Relaxed surfaces of Ni2PtB3 (Cmcm)

Miller indices refer to the conventional cell with roughly a = 3.0 Å, b = 22.6 Å, c = 3.0 Å. A slab's termination, or an adsorbate's site, needn't be the most stable one. Unless it was free, the lattice is the bulk crystal's, which may come from another functional.

A (131) slab with H added as an adsorbate (60 B, 1 H, 40 Ni and 20 Pt atoms), relaxed in r2SCAN with the first 60 atoms held:
121
Lattice="8.6368 0 0 -1.0164 11.9396 0 0 0 23.4423" pbc="T T F"
Pt 1.829 8.304 5.678
Pt 6.148 8.304 5.678
B -0.281 8.723 5.703
B 4.038 8.723 5.703
B 1.775 6.011 5.799
B 6.094 6.011 5.799
Pt -0.292 6.566 5.826
Pt 4.027 6.566 5.826
B 2.898 10.09 6.125
B 7.216 10.09 6.125
B 0.534 2.011 6.173
B 4.853 2.011 6.173
Ni 2.793 2.537 6.331
Ni 7.112 2.537 6.331
B 2.774 4.671 6.387
B 7.093 4.671 6.387
Ni 0.621 10.54 6.382
Ni 4.939 10.54 6.382
Ni 0.662 4.004 6.551
Ni 4.98 4.004 6.551
Ni 3.873 0.171 6.686
Ni 8.191 0.171 6.686
B 1.656 0.754 6.686
B 5.975 0.754 6.686
B 3.854 5.304 7.746
B 8.173 5.304 7.746
B 2.71 1.422 8.016
B 7.029 1.422 8.016
Pt 1.764 6.034 8.1
Pt 6.083 6.034 8.1
B 0.658 9.637 8.139
B 4.976 9.637 8.139
Ni 0.56 2.035 8.238
Ni 4.878 2.035 8.238
Ni 2.705 10.171 8.308
Ni 7.023 10.171 8.308
Pt -0.434 7.801 8.499
Pt 3.884 7.801 8.499
Ni 2.687 3.476 8.68
Ni 7.006 3.476 8.68
B 0.58 4.07 8.694
B 4.899 4.07 8.694
Ni 0.571 11.633 8.683
Ni 4.889 11.633 8.683
B 3.788 0.247 8.829
B 8.106 0.247 8.829
B 1.728 8.318 8.787
B 6.046 8.318 8.787
B 0.547 0.905 10.106
B 4.865 0.905 10.106
B 1.641 4.736 10.083
B 5.959 4.736 10.083
B 2.786 9.063 10.118
B 7.104 9.063 10.118
Ni 2.707 1.44 10.226
Ni 7.025 1.44 10.226
Pt 3.834 5.415 10.185
Pt 8.152 5.415 10.185
Ni 0.641 9.632 10.323
Ni 4.959 9.632 10.323
Ni 0.539 2.889 10.619
Ni 4.865 2.905 10.606
Ni 2.813 11.096 10.715
Ni 7.129 11.087 10.712
B 2.718 3.468 10.822
B 7.046 3.459 10.808
Pt 1.641 7.134 10.839
Pt 5.992 7.129 10.773
B 0.647 11.632 10.819
B 4.968 11.616 10.832
B 3.837 7.742 10.874
B -0.443 7.835 10.94
B 7.074 0.346 12.102
B 2.76 0.375 12.087
B 3.797 4.212 12.147
B 8.133 4.191 12.131
Ni 4.975 0.913 12.237
B 4.948 8.493 12.243
Ni 7.108 9.093 12.243
Ni 0.612 0.883 12.253
B 0.641 8.475 12.298
Ni 2.9 9.056 12.251
Pt 1.608 4.71 12.427
Pt 6.024 4.712 12.438
Ni 2.828 2.36 12.617
Ni 7.163 2.364 12.596
Pt 3.768 6.437 12.741
Ni 0.723 10.537 12.653
Ni 5.015 10.515 12.742
B 0.551 2.873 12.827
B 4.871 2.918 12.813
Pt -0.538 6.613 12.847
B 7.109 11.076 12.925
B 2.843 11.172 12.908
B 5.958 7.134 13.161
B 1.367 8.901 13.861
Ni 2.581 0.41 14.203
Ni 6.96 0.451 14.199
Ni 4.784 8.396 14.29
B -0.453 11.659 14.256
B 3.893 11.768 14.253
Ni 4.854 1.94 14.547
B 2.629 7.833 14.471
Ni 0.49 1.917 14.563
B 6.879 7.761 14.599
Ni 6.91 9.914 14.642
Ni 2.893 10.025 14.576
B 0.42 10.22 14.683
B 2.501 2.345 14.798
B 6.862 2.37 14.816
B 4.915 10.507 14.897
Pt 1.39 5.916 15.013
B 3.572 6.484 14.998
B 1.378 3.747 15.132
Pt 3.541 4.138 15.142
Pt 5.667 5.857 15.094
Ni 0.063 8.225 15.143
B 5.693 3.733 15.194
Pt 7.908 4.168 15.213
B 7.883 6.352 15.216
H 5.711 10.364 15.871

A (131) slab (60 B, 40 Ni and 20 Pt atoms), relaxed in r2SCAN with the first 60 atoms held:
120
Lattice="8.6368 0 0 -1.0164 11.9396 0 0 0 23.4423" pbc="T T F"
Pt 1.829 8.304 5.678
Pt 6.148 8.304 5.678
B -0.281 8.723 5.703
B 4.038 8.723 5.703
B 1.775 6.011 5.799
B 6.094 6.011 5.799
Pt -0.292 6.566 5.826
Pt 4.027 6.566 5.826
B 2.898 10.09 6.125
B 7.216 10.09 6.125
B 0.534 2.011 6.173
B 4.853 2.011 6.173
Ni 2.793 2.537 6.331
Ni 7.112 2.537 6.331
B 2.774 4.671 6.387
B 7.093 4.671 6.387
Ni 0.621 10.54 6.382
Ni 4.939 10.54 6.382
Ni 0.662 4.004 6.551
Ni 4.98 4.004 6.551
Ni 3.873 0.171 6.686
Ni 8.191 0.171 6.686
B 1.656 0.754 6.686
B 5.975 0.754 6.686
B 3.854 5.304 7.746
B 8.173 5.304 7.746
B 2.71 1.422 8.016
B 7.029 1.422 8.016
Pt 1.764 6.034 8.1
Pt 6.083 6.034 8.1
B 0.658 9.637 8.139
B 4.976 9.637 8.139
Ni 0.56 2.035 8.238
Ni 4.878 2.035 8.238
Ni 2.705 10.171 8.308
Ni 7.023 10.171 8.308
Pt -0.434 7.801 8.499
Pt 3.884 7.801 8.499
Ni 2.687 3.476 8.68
Ni 7.006 3.476 8.68
B 0.58 4.07 8.694
B 4.899 4.07 8.694
Ni 0.571 11.633 8.683
Ni 4.889 11.633 8.683
B 3.788 0.247 8.829
B 8.106 0.247 8.829
B 1.728 8.318 8.787
B 6.046 8.318 8.787
B 0.547 0.905 10.106
B 4.865 0.905 10.106
B 1.641 4.736 10.083
B 5.959 4.736 10.083
B 2.786 9.063 10.118
B 7.104 9.063 10.118
Ni 2.707 1.44 10.226
Ni 7.025 1.44 10.226
Pt 3.834 5.415 10.185
Pt 8.152 5.415 10.185
Ni 0.641 9.632 10.323
Ni 4.959 9.632 10.323
Ni 0.529 2.897 10.619
Ni 4.855 2.907 10.611
Ni 2.815 11.086 10.705
Ni 7.121 11.12 10.677
B 2.721 3.474 10.826
B 7.037 3.474 10.831
Pt 1.659 7.128 10.824
Pt 5.965 7.143 10.8
B 0.657 11.624 10.814
B 4.967 11.616 10.822
B 3.851 7.746 10.879
B -0.438 7.796 10.903
B 7.068 0.347 12.093
B 2.777 0.367 12.079
B 3.83 4.229 12.141
B 8.137 4.218 12.148
Ni 0.659 0.887 12.239
Ni 4.972 0.902 12.234
Ni 2.905 9.043 12.232
Ni 7.163 9.167 12.152
B 5.003 8.444 12.315
B 0.685 8.455 12.318
Pt 1.642 4.702 12.448
Pt 6.017 4.682 12.483
Ni 7.183 2.341 12.624
Ni 2.876 2.364 12.614
Ni 0.757 10.516 12.642
Ni 4.983 10.478 12.692
B 0.551 2.874 12.835
B 4.886 2.897 12.842
Pt 3.862 6.521 12.758
Pt 8.064 6.652 12.755
B 2.84 11.112 12.882
B 7.112 11.135 12.901
B 6.806 8.161 13.781
B 1.356 8.844 13.94
Ni 2.584 0.383 14.173
Ni 6.853 0.374 14.222
B -0.427 11.567 14.26
B 3.823 11.759 14.275
Ni 0.396 1.841 14.547
B 2.627 7.791 14.452
Ni 4.885 8.348 14.462
Ni 4.788 1.868 14.558
Ni 2.954 9.967 14.557
Ni 6.851 9.998 14.582
B 0.41 10.114 14.643
B 2.376 2.257 14.791
B 6.788 2.29 14.819
B 4.889 10.454 14.794
Pt 3.403 4.038 15.01
Pt 1.283 5.865 15.032
B 3.477 6.398 14.961
Ni -0.202 8.074 15.015
B 1.269 3.678 15.091
B 5.605 3.639 15.158
Pt 7.823 4.105 15.208
Pt 5.493 5.721 15.195
B 6.594 7.49 15.346
B 7.777 6.22 15.439
